Relaxed crystal structures

Cr5S8 (C2/m), relaxed in r2SCAN:
{"group": "C2/m", "cell": {"a": 10.976, "b": 6.868, "c": 8.033, "beta": 131.8}, "sites": [["Cr", "2a", 0, 0, 0], ["Cr", "4h", 0, 0.2725, 0.5], ["Cr", "4i", 0.2662, 0, 0.0059], ["S", "4i", 0.0207, 0, 0.3224], ["S", "4i", 0.4581, 0, 0.6722], ["S", "8j", 0.213, 0.2389, 0.1702]]}

Cr3S4 (C2/m), relaxed in r2SCAN:
{"group": "I2/m", "cell": {"a": 5.966, "b": 3.47, "c": 11.313, "beta": 91.36}, "sites": [["Cr", "2a", 0, 0, 0], ["Cr", "4i", 0.9793, 0, 0.2588], ["S", "4i", 0.3432, 0, 0.3627], ["S", "4i", 0.3316, 0, 0.8759]]}

Cr5S6 (C2/m), relaxed in r2SCAN:
{"group": "C2/m", "cell": {"a": 6.094, "b": 10.575, "c": 6.114, "beta": 109.64}, "sites": [["Cr", "4g", 0, 0.1683, 0], ["Cr", "2c", 0, 0, 0.5], ["Cr", "4h", 0, 0.3335, 0.5], ["S", "4i", 0.2455, 0, 0.2613], ["S", "8j", 0.2569, 0.3268, 0.2567]]}

Cr3S4 (C2/m), relaxed in r2SCAN:
{"group": "C2/m", "cell": {"a": 11.949, "b": 3.492, "c": 6.032, "beta": 102.84}, "sites": [["Cr", "2a", 0, 0, 0], ["Cr", "4i", 0.2454, 0, 0.7484], ["S", "4i", 0.1383, 0, 0.3578], ["S", "4i", 0.369, 0, 0.1209]]}

Cr4S5 (Cmcm), relaxed in r2SCAN:
{"group": "Cmcm", "cell": {"a": 3.457, "b": 11.554, "c": 15.093}, "sites": [["Cr", "4a", 0, 0, 0], ["Cr", "8f", 0, 0.2689, 0.1078], ["Cr", "4c", 0, 0.5214, 0.25], ["S", "4c", 0, 0.1668, 0.25], ["S", "8f", 0, 0.3578, 0.5413], ["S", "8f", 0, 0.0907, 0.6438]]}

Cr4S5 (Cmc21), relaxed in r2SCAN:
{"group": "Cmc2_1", "cell": {"a": 3.458, "b": 11.558, "c": 15.095}, "sites": [["Cr", "4a", 0, 0.0019, 0], ["Cr", "4a", 0, 0.2698, 0.1088], ["Cr", "4a", 0, 0.2683, 0.3932], ["Cr", "4a", 0, 0.5222, 0.2444], ["S", "4a", 0, 0.1672, 0.2508], ["S", "4a", 0, 0.3568, 0.5424], ["S", "4a", 0, 0.359, 0.9597], ["S", "4a", 0, 0.0882, 0.6445], ["S", "4a", 0, 0.0933, 0.8571]]}

Cr3S4 (Cmcm), relaxed in r2SCAN:
{"group": "Cmcm", "cell": {"a": 3.418, "b": 11.416, "c": 11.992}, "sites": [["Cr", "4c", 0, 0.3933, 0.25], ["Cr", "8f", 0, 0.1345, 0.0681], ["S", "4c", 0, 0.0386, 0.25], ["S", "4b", 0, 0.5, 0], ["S", "8f", 0, 0.2271, 0.6135]]}
